Relaxed structures from a DFT study of these cases:
- (tert-butyl)phosphine adsorbed on Si(100)-(2×1), with one H on each dimer atom
- the reaction PH2(tBu) → PH(tBu)* + H* (opening one of the surface's Si-Si bonds; PH2(tBu) = (tert-butyl)phosphine) on Si(100)-(2×1), with one H on each dimer atom
- the reaction Si-H* + PH2(tBu) → Si-PH(tBu)* + H2 (PH2(tBu) = (tert-butyl)phosphine) on Si(100)-(2×1), with one H on each dimer atom
- the reaction PH2(tBu) → PH2* + tBu* (opening one of the surface's Si-Si bonds; PH2(tBu) = (tert-butyl)phosphine) on Si(100)-(2×1), with one H on each dimer atom

They can include metastable forms and reference structures, such as a clean host or a free molecule. Learned potentials proposed many of the starting structures, and made any amorphous part.

A slab (C4H35PSi56), relaxed in r2SCAN+rVV10 with the first 32 atoms held:
96
Lattice="10.8715 0 0 0 10.8715 0 0 0 30" pbc="T T F"
H 0.806 0.806 6.006
H 6.239 0.804 6
H 1.912 1.912 6.006
H 7.35 1.914 6
H 3.524 3.524 6.006
H 8.957 3.522 6
H 4.63 4.63 6.006
H 10.068 4.632 6
H 0.804 6.239 6
H 6.242 6.242 6.006
H 7.348 7.348 6.006
H 1.914 7.35 6
H 3.522 8.957 6
H 8.959 8.959 6.006
H 4.632 10.068 6
H 10.066 10.066 6.006
Si 0 0 6.928
Si 5.436 0 6.928
Si 2.718 2.718 6.928
Si 8.154 2.718 6.928
Si 0 5.436 6.928
Si 5.436 5.436 6.928
Si 2.718 8.154 6.928
Si 8.154 8.154 6.928
Si 4.077 1.359 8.287
Si 9.513 1.359 8.287
Si 1.359 4.077 8.287
Si 6.795 4.077 8.287
Si 4.077 6.795 8.287
Si 9.513 6.795 8.287
Si 1.359 9.513 8.287
Si 6.795 9.513 8.287
Si 8.132 0.023 9.643
Si 5.458 2.697 9.644
Si 10.849 2.739 9.643
Si 8.175 5.413 9.644
Si 2.696 5.461 9.644
Si 0.026 8.131 9.643
Si 5.41 8.177 9.643
Si 2.741 10.847 9.644
Si 1.358 1.356 10.917
Si 4.078 4.081 10.919
Si 6.788 6.793 10.917
Si 9.518 9.515 10.916
Si 6.793 1.358 11.081
Si 9.513 4.076 11.081
Si 1.365 6.8 11.086
Si 4.073 9.509 11.087
Si 2.718 2.718 12.226
Si 5.428 5.442 12.244
Si 8.154 8.154 12.22
Si 0.007 10.866 12.241
Si 8.153 2.717 12.48
Si 0.004 5.437 12.475
Si 2.72 8.154 12.502
Si 5.433 10.87 12.48
Si 9.587 1.284 13.72
Si 3.998 1.435 13.719
Si 1.437 4.002 13.715
Si 6.719 4.15 13.721
Si 9.437 6.87 13.706
Si 6.873 9.435 13.712
Si 1.288 9.589 13.748
Si 4.151 6.72 13.755
Si 2.205 0.525 14.946
Si 0.5 2.221 14.935
Si 4.93 3.218 14.939
Si 3.223 4.915 14.949
Si 7.66 5.937 14.931
Si 5.966 7.643 14.938
Si 10.352 8.659 14.93
Si 8.656 10.365 14.935
H 0.125 2.603 16.33
H 5.308 2.836 16.333
H 2.827 5.247 16.349
H 8.044 5.566 16.327
H 5.655 8.032 16.344
H 10.693 8.261 16.325
H 8.277 10.736 16.332
H 2.585 0.2 16.35
P 2.995 8.241 17.441
H 3.94 9.254 17.758
H 3.835 7.19 17.899
H 0.502 9.686 17.997
H 0.388 7.118 18.158
C 1.13 9.679 18.89
H 1.775 10.561 18.858
C 1.024 7.175 19.043
C 1.952 8.392 18.996
H 1.593 6.245 19.114
H 0.476 9.772 19.762
H 0.375 7.239 19.921
H 3.493 9.287 20.246
C 2.814 8.433 20.256
H 3.412 7.525 20.357
H 2.177 8.518 21.143

A slab (C4H35PSi56), relaxed in r2SCAN+rVV10 with the first 32 atoms held:
96
Lattice="10.8715 0 0 0 10.8715 0 0 0 30" pbc="T T F"
H 0.806 0.806 6.006
H 6.239 0.804 6
H 1.912 1.912 6.006
H 7.35 1.914 6
H 3.524 3.524 6.006
H 8.957 3.522 6
H 4.63 4.63 6.006
H 10.068 4.632 6
H 0.804 6.239 6
H 6.242 6.242 6.006
H 7.348 7.348 6.006
H 1.914 7.35 6
H 3.522 8.957 6
H 8.959 8.959 6.006
H 4.632 10.068 6
H 10.066 10.066 6.006
Si 0 0 6.928
Si 5.436 0 6.928
Si 2.718 2.718 6.928
Si 8.154 2.718 6.928
Si 0 5.436 6.928
Si 5.436 5.436 6.928
Si 2.718 8.154 6.928
Si 8.154 8.154 6.928
Si 4.077 1.359 8.287
Si 9.513 1.359 8.287
Si 1.359 4.077 8.287
Si 6.795 4.077 8.287
Si 4.077 6.795 8.287
Si 9.513 6.795 8.287
Si 1.359 9.513 8.287
Si 6.795 9.513 8.287
Si 8.13 0.024 9.644
Si 5.459 2.694 9.643
Si 10.849 2.741 9.645
Si 8.177 5.413 9.644
Si 2.695 5.459 9.643
Si 0.023 8.131 9.643
Si 5.412 8.178 9.644
Si 2.741 10.849 9.645
Si 1.36 1.359 10.92
Si 4.076 4.074 10.916
Si 6.795 6.796 10.917
Si 9.513 9.513 10.916
Si 6.793 1.358 11.084
Si 9.513 4.077 11.085
Si 1.359 6.796 11.083
Si 4.077 9.514 11.086
Si -0.001 -0.001 12.233
Si 2.72 2.717 12.238
Si 5.434 5.435 12.227
Si 8.155 8.155 12.233
Si 5.435 0.002 12.489
Si 8.153 2.717 12.483
Si 0.001 5.437 12.484
Si 2.717 8.155 12.484
Si 9.587 1.282 13.724
Si 4.001 1.436 13.736
Si 1.437 4.003 13.726
Si 6.717 4.155 13.718
Si 4.151 6.716 13.718
Si 9.438 6.873 13.725
Si 6.872 9.436 13.727
Si 1.281 9.589 13.726
Si 2.203 0.509 14.944
Si 0.504 2.214 14.941
Si 4.929 3.234 14.943
Si 3.224 4.934 14.946
Si 7.648 5.942 14.937
Si 5.943 7.639 14.93
Si 10.367 8.66 14.948
Si 8.663 10.362 14.946
H 2.561 0.13 16.341
H 0.125 2.59 16.336
H 5.319 2.874 16.338
H 2.848 5.313 16.341
H 8.02 5.565 16.334
H 5.548 8.003 16.319
H 10.745 8.282 16.343
H 8.289 10.741 16.342
H 5.452 10.682 16.921
H 4.438 0.926 17.846
C 5.315 0.278 17.901
H 6.187 0.91 18.095
H 6.619 8.741 18.113
P 3.721 8.998 18.557
H 2.685 9.91 18.902
C 5.171 10.106 19.012
C 6.427 9.232 19.069
H 7.295 9.854 19.306
H 3.632 8.31 19.799
H 6.344 8.462 19.839
H 4.078 0.565 20.344
C 4.968 10.804 20.354
H 5.831 0.569 20.581
H 4.861 10.08 21.164

A slab (C4H35PSi56), relaxed in r2SCAN+rVV10 with the first 32 atoms held:
96
Lattice="10.8715 0 0 0 10.8715 0 0 0 30" pbc="T T F"
H 0.806 0.806 6.006
H 6.239 0.804 6
H 1.912 1.912 6.006
H 7.35 1.914 6
H 3.524 3.524 6.006
H 8.957 3.522 6
H 4.63 4.63 6.006
H 10.068 4.632 6
H 0.804 6.239 6
H 6.242 6.242 6.006
H 7.348 7.348 6.006
H 1.914 7.35 6
H 3.522 8.957 6
H 8.959 8.959 6.006
H 4.632 10.068 6
H 10.066 10.066 6.006
Si 0 0 6.928
Si 5.436 0 6.928
Si 2.718 2.718 6.928
Si 8.154 2.718 6.928
Si 0 5.436 6.928
Si 5.436 5.436 6.928
Si 2.718 8.154 6.928
Si 8.154 8.154 6.928
Si 4.077 1.359 8.287
Si 9.513 1.359 8.287
Si 1.359 4.077 8.287
Si 6.795 4.077 8.287
Si 4.077 6.795 8.287
Si 9.513 6.795 8.287
Si 1.359 9.513 8.287
Si 6.795 9.513 8.287
Si 8.128 0.024 9.643
Si 5.457 2.695 9.644
Si 10.852 2.741 9.644
Si 8.18 5.412 9.642
Si 2.695 5.457 9.644
Si 0.024 8.129 9.643
Si 5.412 8.18 9.643
Si 2.741 10.851 9.644
Si 1.363 1.362 10.922
Si 4.074 4.073 10.922
Si 6.797 6.798 10.91
Si 9.511 9.511 10.912
Si 6.791 1.359 11.085
Si 9.517 4.077 11.084
Si 1.359 6.792 11.085
Si 4.077 9.517 11.085
Si 10.868 -0.001 12.224
Si 5.438 5.44 12.221
Si 8.154 8.153 12.231
Si 2.72 2.716 12.251
Si 5.432 0.004 12.494
Si 8.154 2.718 12.477
Si 0.004 5.432 12.492
Si 2.718 8.155 12.479
Si 9.589 1.283 13.715
Si 1.436 3.997 13.746
Si 6.718 4.156 13.708
Si 4.154 6.718 13.713
Si 9.436 6.871 13.725
Si 6.871 9.435 13.725
Si 1.28 9.591 13.713
Si 4.001 1.436 13.754
Si 3.235 4.936 14.947
Si 7.644 5.94 14.936
Si 5.941 7.643 14.938
Si 10.366 8.663 14.937
Si 8.663 10.366 14.937
Si 2.197 0.498 14.954
Si 0.495 2.203 14.956
Si 4.943 3.238 14.951
H 2.554 0.054 16.334
H 0.067 2.572 16.337
H 5.393 2.881 16.328
H 2.863 5.368 16.325
H 8.016 5.557 16.332
H 5.56 8.015 16.334
H 10.748 8.289 16.333
H 8.288 10.746 16.333
P 2.852 2.453 17.978
H 4.395 4.936 18.166
H 3.857 1.502 18.301
H 1.875 5.156 18.49
H 1.806 1.695 18.572
H 5.305 3.715 19.065
C 4.45 4.393 19.111
C 3.15 3.637 19.403
C 1.972 4.614 19.433
H 1.03 4.097 19.627
H 4.64 5.119 19.907
H 2.122 5.348 20.231
H 4.093 2.204 20.742
C 3.26 2.909 20.74
H 2.347 2.357 20.969
H 3.429 3.632 21.547

A slab (C4H35PSi56), relaxed in r2SCAN+rVV10 with the first 32 atoms held:
96
Lattice="10.8715 0 0 0 10.8715 0 0 0 30" pbc="T T F"
H 0.806 0.806 6.006
H 6.239 0.804 6
H 1.912 1.912 6.006
H 7.35 1.914 6
H 3.524 3.524 6.006
H 8.957 3.522 6
H 4.63 4.63 6.006
H 10.068 4.632 6
H 0.804 6.239 6
H 6.242 6.242 6.006
H 7.348 7.348 6.006
H 1.914 7.35 6
H 3.522 8.957 6
H 8.959 8.959 6.006
H 4.632 10.068 6
H 10.066 10.066 6.006
Si 0 0 6.928
Si 5.436 0 6.928
Si 2.718 2.718 6.928
Si 8.154 2.718 6.928
Si 0 5.436 6.928
Si 5.436 5.436 6.928
Si 2.718 8.154 6.928
Si 8.154 8.154 6.928
Si 4.077 1.359 8.287
Si 9.513 1.359 8.287
Si 1.359 4.077 8.287
Si 6.795 4.077 8.287
Si 4.077 6.795 8.287
Si 9.513 6.795 8.287
Si 1.359 9.513 8.287
Si 6.795 9.513 8.287
Si 8.131 0.024 9.644
Si 5.459 2.697 9.643
Si 10.848 2.741 9.644
Si 8.175 5.413 9.643
Si 2.695 5.461 9.644
Si 0.025 8.131 9.643
Si 5.412 8.177 9.644
Si 2.741 10.847 9.643
Si 1.358 1.355 10.916
Si 4.078 4.08 10.918
Si 6.793 6.794 10.919
Si 9.515 9.513 10.917
Si 6.794 1.361 11.084
Si 9.51 4.077 11.083
Si 1.36 6.797 11.085
Si 4.076 9.512 11.086
Si 2.719 2.716 12.224
Si 5.434 5.438 12.241
Si 8.156 8.153 12.228
Si 0.002 10.87 12.237
Si 5.435 0.001 12.483
Si 8.151 2.72 12.486
Si 10.87 5.438 12.48
Si 2.719 8.154 12.493
Si 9.588 1.283 13.725
Si 4.002 1.44 13.721
Si 1.435 3.999 13.709
Si 6.717 4.154 13.732
Si 4.152 6.72 13.739
Si 9.434 6.87 13.723
Si 6.873 9.435 13.716
Si 1.283 9.59 13.737
Si 2.21 0.519 14.942
Si 0.505 2.218 14.937
Si 4.926 3.225 14.95
Si 3.218 4.919 14.937
Si 7.649 5.943 14.949
Si 5.952 7.65 14.944
Si 10.359 8.659 14.945
Si 8.658 10.364 14.94
H 2.59 0.168 16.341
H 0.132 2.602 16.332
H 5.298 2.842 16.344
H 2.811 5.275 16.325
H 8.031 5.57 16.344
H 5.604 8.056 16.335
H 10.721 8.274 16.342
H 8.276 10.739 16.335
H 2.784 7.755 16.81
H 3.702 9.029 17.627
C 2.851 8.351 17.725
H 1.945 8.961 17.794
H 1.677 5.897 18.186
P 4.504 6.395 18.758
H 5.47 7.404 19.021
C 2.975 7.47 18.97
C 1.764 6.538 19.066
H 0.848 7.132 19.14
H 1.822 5.899 19.95
H 4.546 5.897 20.091
C 3.049 8.35 20.215
H 3.904 9.028 20.172
H 2.141 8.957 20.298
H 3.138 7.75 21.122

A slab (C4H35PSi56), relaxed in r2SCAN+rVV10 with the first 32 atoms held:
96
Lattice="10.8715 0 0 0 10.8715 0 0 0 30" pbc="T T F"
H 0.806 0.806 6.006
H 6.239 0.804 6
H 1.912 1.912 6.006
H 7.35 1.914 6
H 3.524 3.524 6.006
H 8.957 3.522 6
H 4.63 4.63 6.006
H 10.068 4.632 6
H 0.804 6.239 6
H 6.242 6.242 6.006
H 7.348 7.348 6.006
H 1.914 7.35 6
H 3.522 8.957 6
H 8.959 8.959 6.006
H 4.632 10.068 6
H 10.066 10.066 6.006
Si 0 0 6.928
Si 5.436 0 6.928
Si 2.718 2.718 6.928
Si 8.154 2.718 6.928
Si 0 5.436 6.928
Si 5.436 5.436 6.928
Si 2.718 8.154 6.928
Si 8.154 8.154 6.928
Si 4.077 1.359 8.287
Si 9.513 1.359 8.287
Si 1.359 4.077 8.287
Si 6.795 4.077 8.287
Si 4.077 6.795 8.287
Si 9.513 6.795 8.287
Si 1.359 9.513 8.287
Si 6.795 9.513 8.287
Si 8.127 0.024 9.643
Si 5.457 2.695 9.644
Si 10.851 2.741 9.644
Si 8.18 5.412 9.642
Si 2.695 5.457 9.644
Si 0.024 8.129 9.643
Si 5.412 8.18 9.643
Si 2.741 10.851 9.644
Si 1.363 1.362 10.922
Si 4.074 4.073 10.921
Si 6.797 6.797 10.911
Si 9.511 9.511 10.912
Si 6.79 1.359 11.085
Si 9.516 4.077 11.084
Si 1.359 6.792 11.084
Si 4.077 9.517 11.085
Si 5.439 5.439 12.221
Si 8.154 8.154 12.231
Si 10.869 10.87 12.224
Si 2.72 2.716 12.251
Si 5.431 0.005 12.495
Si 8.153 2.718 12.478
Si 0.003 5.433 12.491
Si 2.718 8.155 12.478
Si 9.589 1.282 13.713
Si 1.435 3.998 13.745
Si 6.717 4.155 13.711
Si 4.155 6.719 13.71
Si 9.436 6.872 13.724
Si 6.871 9.436 13.725
Si 1.281 9.591 13.714
Si 4 1.438 13.754
Si 3.234 4.937 14.943
Si 7.644 5.941 14.936
Si 5.941 7.643 14.937
Si 10.366 8.663 14.937
Si 8.663 10.366 14.937
Si 2.198 0.5 14.955
Si 0.494 2.204 14.953
Si 4.941 3.238 14.955
H 2.558 0.058 16.335
H 0.059 2.576 16.331
H 5.379 2.885 16.337
H 2.864 5.373 16.32
H 8.018 5.559 16.332
H 5.559 8.015 16.333
H 10.747 8.288 16.332
H 8.289 10.747 16.332
P 2.749 2.472 17.997
H 1.611 5.15 18.243
H 4.168 5.001 18.28
H 3.759 1.598 18.482
H 1.683 1.669 18.486
C 1.587 4.646 19.211
H 0.646 4.095 19.284
C 4.093 4.518 19.256
C 2.793 3.721 19.395
H 4.968 3.877 19.387
H 4.131 5.299 20.022
H 1.587 5.414 19.991
C 2.734 3.054 20.767
H 3.577 2.378 20.919
H 1.813 2.482 20.89
H 2.765 3.816 21.554

A slab (C4H35PSi56), relaxed in r2SCAN+rVV10 with the first 32 atoms held:
96
Lattice="10.8715 0 0 0 10.8715 0 0 0 30" pbc="T T F"
H 0.806 0.806 6.006
H 6.239 0.804 6
H 1.912 1.912 6.006
H 7.35 1.914 6
H 3.524 3.524 6.006
H 8.957 3.522 6
H 4.63 4.63 6.006
H 10.068 4.632 6
H 0.804 6.239 6
H 6.242 6.242 6.006
H 7.348 7.348 6.006
H 1.914 7.35 6
H 3.522 8.957 6
H 8.959 8.959 6.006
H 4.632 10.068 6
H 10.066 10.066 6.006
Si 0 0 6.928
Si 5.436 0 6.928
Si 2.718 2.718 6.928
Si 8.154 2.718 6.928
Si 0 5.436 6.928
Si 5.436 5.436 6.928
Si 2.718 8.154 6.928
Si 8.154 8.154 6.928
Si 4.077 1.359 8.287
Si 9.513 1.359 8.287
Si 1.359 4.077 8.287
Si 6.795 4.077 8.287
Si 4.077 6.795 8.287
Si 9.513 6.795 8.287
Si 1.359 9.513 8.287
Si 6.795 9.513 8.287
Si 8.131 0.022 9.644
Si 5.458 2.695 9.644
Si 10.849 2.743 9.644
Si 8.179 5.413 9.643
Si 2.692 5.459 9.643
Si 0.023 8.129 9.644
Si 5.415 8.177 9.644
Si 2.741 10.85 9.643
Si 1.36 1.363 10.918
Si 4.071 4.075 10.917
Si 6.801 6.797 10.917
Si 9.511 9.509 10.919
Si 6.796 1.36 11.082
Si 9.516 4.081 11.087
Si 1.353 6.79 11.086
Si 4.077 9.514 11.081
Si 0 0.001 12.227
Si 2.711 2.723 12.241
Si 5.436 5.436 12.221
Si 8.161 8.149 12.244
Si 5.437 0.001 12.481
Si 8.157 2.72 12.481
Si 10.869 5.436 12.502
Si 2.714 8.153 12.475
Si 9.592 1.283 13.72
Si 4.003 1.434 13.721
Si 1.43 4.001 13.748
Si 6.716 4.155 13.713
Si 4.153 6.72 13.707
Si 6.871 9.44 13.723
Si 1.281 9.587 13.715
Si 9.439 6.87 13.754
Si 2.218 0.496 14.936
Si 0.513 2.193 14.948
Si 4.933 3.225 14.936
Si 3.237 4.932 14.93
Si 7.625 5.946 14.939
Si 5.931 7.653 14.933
Si 8.66 10.371 14.941
Si 10.368 8.674 14.95
H 2.594 0.113 16.33
H 5.312 2.855 16.334
H 2.897 5.33 16.325
H 7.941 5.557 16.343
H 5.546 8.023 16.329
H 10.763 8.339 16.349
H 8.283 10.755 16.335
H 0.133 2.52 16.352
P 10.58 5.349 17.468
H 9.644 4.336 17.81
H 9.743 6.401 17.929
H 2.215 3.921 17.992
H 2.309 6.502 18.124
H 0.964 3.049 18.886
C 1.605 3.934 18.897
C 0.778 5.217 19.008
C 1.7 6.44 19.028
H 1.127 7.366 19.116
H 2.277 3.851 19.757
H 2.376 6.38 19.886
H 10.14 4.32 20.294
C 10.811 5.181 20.283
H 10.206 6.084 20.388
H 0.594 5.11 21.159

A slab (C4H35PSi56), relaxed in r2SCAN+rVV10 with the first 32 atoms held:
96
Lattice="10.8715 0 0 0 10.8715 0 0 0 30" pbc="T T F"
H 0.806 0.806 6.006
H 6.239 0.804 6
H 1.912 1.912 6.006
H 7.35 1.914 6
H 3.524 3.524 6.006
H 8.957 3.522 6
H 4.63 4.63 6.006
H 10.068 4.632 6
H 0.804 6.239 6
H 6.242 6.242 6.006
H 7.348 7.348 6.006
H 1.914 7.35 6
H 3.522 8.957 6
H 8.959 8.959 6.006
H 4.632 10.068 6
H 10.066 10.066 6.006
Si 0 0 6.928
Si 5.436 0 6.928
Si 2.718 2.718 6.928
Si 8.154 2.718 6.928
Si 0 5.436 6.928
Si 5.436 5.436 6.928
Si 2.718 8.154 6.928
Si 8.154 8.154 6.928
Si 4.077 1.359 8.287
Si 9.513 1.359 8.287
Si 1.359 4.077 8.287
Si 6.795 4.077 8.287
Si 4.077 6.795 8.287
Si 9.513 6.795 8.287
Si 1.359 9.513 8.287
Si 6.795 9.513 8.287
Si 2.734 -0.001 9.641
Si 8.124 0.031 9.643
Si 0.001 2.732 9.64
Si 8.151 5.423 9.64
Si 0.027 8.127 9.644
Si 5.423 8.151 9.64
Si 5.459 2.695 9.651
Si 2.697 5.458 9.651
Si 4.081 4.077 10.936
Si 9.51 9.517 10.902
Si 1.399 1.398 10.968
Si 9.508 4.074 11.018
Si 6.757 6.757 10.972
Si 4.081 9.51 11.022
Si 6.791 1.362 11.097
Si 1.364 6.793 11.091
Si 0.005 0.011 12.209
Si 8.143 8.154 12.213
Si 2.772 2.763 12.334
Si 5.394 5.383 12.341
Si 8.186 2.747 12.449
Si 10.833 5.41 12.433
Si 2.751 8.184 12.444
Si 5.408 10.835 12.448
Si 9.591 1.286 13.694
Si 1.371 4.024 13.746
Si 9.436 6.873 13.681
Si 6.866 9.434 13.703
Si 1.286 9.593 13.68
Si 4.035 1.383 13.77
Si 6.773 4.122 13.778
Si 4.13 6.764 13.768
H 1.362 6.842 14.726
H 6.844 1.328 14.804
Si 2.182 0.492 14.94
Si 0.485 2.202 14.949
Si 7.671 5.973 14.945
Si 10.371 8.66 14.892
Si 8.675 10.355 14.901
Si 5.785 2.366 15.01
Si 2.368 5.764 14.985
Si 5.954 7.665 14.961
H 2.474 0.071 16.342
H 0.093 2.555 16.348
H 8.111 5.678 16.34
H 10.74 8.295 16.293
H 8.334 10.713 16.31
H 5.608 8.059 16.36
C 5.648 2.431 16.913
H 3.562 3.021 16.931
H 4.43 0.613 17.035
H 4.695 4.384 16.998
H 6.171 0.318 17.116
H 7.817 2.29 17.152
H 7.197 3.945 17.218
H 0.943 6.22 17.24
C 4.52 3.358 17.338
P 2.318 5.863 17.265
C 5.376 1.007 17.409
C 6.983 2.911 17.49
H 2.034 4.495 17.498
H 4.424 3.387 18.429
H 5.324 1.008 18.504
H 6.949 2.853 18.584

A slab (C4H33PSi56), relaxed in r2SCAN+rVV10 with the first 32 atoms held:
94
Lattice="10.8715 0 0 0 10.8715 0 0 0 30" pbc="T T F"
H 0.806 0.806 6.006
H 6.239 0.804 6
H 1.912 1.912 6.006
H 7.35 1.914 6
H 3.524 3.524 6.006
H 8.957 3.522 6
H 4.63 4.63 6.006
H 10.068 4.632 6
H 0.804 6.239 6
H 6.242 6.242 6.006
H 7.348 7.348 6.006
H 1.914 7.35 6
H 3.522 8.957 6
H 8.959 8.959 6.006
H 4.632 10.068 6
H 10.066 10.066 6.006
Si 0 0 6.928
Si 5.436 0 6.928
Si 2.718 2.718 6.928
Si 8.154 2.718 6.928
Si 0 5.436 6.928
Si 5.436 5.436 6.928
Si 2.718 8.154 6.928
Si 8.154 8.154 6.928
Si 4.077 1.359 8.287
Si 9.513 1.359 8.287
Si 1.359 4.077 8.287
Si 6.795 4.077 8.287
Si 4.077 6.795 8.287
Si 9.513 6.795 8.287
Si 1.359 9.513 8.287
Si 6.795 9.513 8.287
Si 8.131 0.023 9.644
Si 5.46 2.693 9.644
Si 10.847 2.742 9.643
Si 8.178 5.412 9.644
Si 2.694 5.46 9.642
Si 0.023 8.131 9.645
Si 5.413 8.178 9.642
Si 2.741 10.848 9.645
Si 1.355 1.358 10.916
Si 4.076 4.078 10.912
Si 6.797 6.799 10.914
Si 9.513 9.514 10.921
Si 6.797 1.359 11.086
Si 9.512 4.075 11.087
Si 1.359 6.794 11.085
Si 4.078 9.512 11.086
Si 10.869 0.004 12.238
Si 2.717 2.719 12.224
Si 5.437 5.438 12.222
Si 8.154 8.154 12.236
Si 5.439 -0.001 12.487
Si 8.152 2.718 12.492
Si 0.001 5.434 12.486
Si 2.719 8.152 12.486
Si 9.587 1.283 13.738
Si 4.003 1.445 13.713
Si 1.439 3.994 13.723
Si 6.702 4.153 13.716
Si 4.16 6.714 13.719
Si 9.436 6.868 13.726
Si 6.874 9.436 13.734
Si 1.285 9.59 13.725
Si 2.219 0.51 14.939
Si 3.23 4.925 14.939
Si 7.645 5.933 14.94
Si 5.946 7.641 14.946
Si 10.368 8.658 14.943
Si 0.512 2.209 14.95
Si 4.947 3.202 14.975
Si 8.665 10.361 14.956
H 2.601 0.125 16.332
H 0.146 2.59 16.347
H 2.813 5.357 16.305
H 8.026 5.552 16.333
H 5.562 8.014 16.341
H 10.749 8.277 16.336
H 8.296 10.725 16.355
H 5.108 1.145 16.861
P 5.871 2.347 16.875
H 3.03 3.356 17.467
H 4.943 5.151 17.495
H 3.256 1.866 18.388
C 3.501 2.929 18.354
C 5.012 3.145 18.357
C 5.355 4.635 18.365
H 6.435 4.794 18.375
H 3.053 3.409 19.231
H 4.934 5.106 19.258
H 5.423 1.399 19.601
C 5.618 2.473 19.594
H 6.698 2.625 19.643
H 5.171 2.901 20.498

A slab (C4H33PSi56), relaxed in r2SCAN+rVV10 with the first 32 atoms held:
94
Lattice="10.8715 0 0 0 10.8715 0 0 0 30" pbc="T T F"
H 0.806 0.806 6.006
H 6.239 0.804 6
H 1.912 1.912 6.006
H 7.35 1.914 6
H 3.524 3.524 6.006
H 8.957 3.522 6
H 4.63 4.63 6.006
H 10.068 4.632 6
H 0.804 6.239 6
H 6.242 6.242 6.006
H 7.348 7.348 6.006
H 1.914 7.35 6
H 3.522 8.957 6
H 8.959 8.959 6.006
H 4.632 10.068 6
H 10.066 10.066 6.006
Si 0 0 6.928
Si 5.436 0 6.928
Si 2.718 2.718 6.928
Si 8.154 2.718 6.928
Si 0 5.436 6.928
Si 5.436 5.436 6.928
Si 2.718 8.154 6.928
Si 8.154 8.154 6.928
Si 4.077 1.359 8.287
Si 9.513 1.359 8.287
Si 1.359 4.077 8.287
Si 6.795 4.077 8.287
Si 4.077 6.795 8.287
Si 9.513 6.795 8.287
Si 1.359 9.513 8.287
Si 6.795 9.513 8.287
Si 8.125 0.026 9.64
Si 5.458 2.695 9.645
Si 10.853 2.74 9.646
Si 8.178 5.413 9.644
Si 2.696 5.454 9.644
Si 0.024 8.129 9.643
Si 5.412 8.181 9.641
Si 2.743 10.849 9.646
Si 1.368 1.364 10.924
Si 4.077 4.074 10.924
Si 6.795 6.802 10.911
Si 9.506 9.514 10.907
Si 6.789 1.357 11.087
Si 9.515 4.075 11.084
Si 1.361 6.79 11.081
Si 4.079 9.513 11.087
Si 10.861 0.004 12.216
Si 5.433 5.449 12.224
Si 8.154 8.158 12.23
Si 2.732 2.713 12.257
Si 8.148 2.719 12.481
Si 0.006 5.431 12.485
Si 2.722 8.146 12.48
Si 5.435 10.869 12.499
Si 9.583 1.282 13.717
Si 1.442 4.001 13.739
Si 6.709 4.162 13.703
Si 4.156 6.716 13.733
Si 9.434 6.866 13.713
Si 6.873 9.431 13.734
Si 1.268 9.579 13.691
Si 4.008 1.425 13.765
Si 2.178 0.484 14.924
Si 0.499 2.207 14.939
Si 7.654 5.937 14.939
Si 10.368 8.652 14.929
Si 8.672 10.358 14.938
Si 4.962 3.223 14.982
Si 3.242 4.917 14.956
Si 5.949 7.639 14.953
H 2.481 0.05 16.317
H 0.124 2.568 16.34
H 2.866 5.305 16.349
H 8.066 5.57 16.324
H 5.573 8.018 16.347
H 10.759 8.28 16.322
H 8.323 10.737 16.34
H 4.834 0.372 16.449
H 7.049 2.362 16.607
P 5.93 3.138 17.027
H 3.081 2.232 17.219
H 6.241 0.106 17.48
C 5.197 0.426 17.477
C 5.055 1.828 18.062
H 4.622 10.579 18.071
C 3.589 2.241 18.186
H 3.494 3.244 18.607
H 3.059 1.544 18.843
H 6.779 1.623 19.385
C 5.716 1.865 19.446
H 5.614 2.846 19.911
H 5.241 1.124 20.097
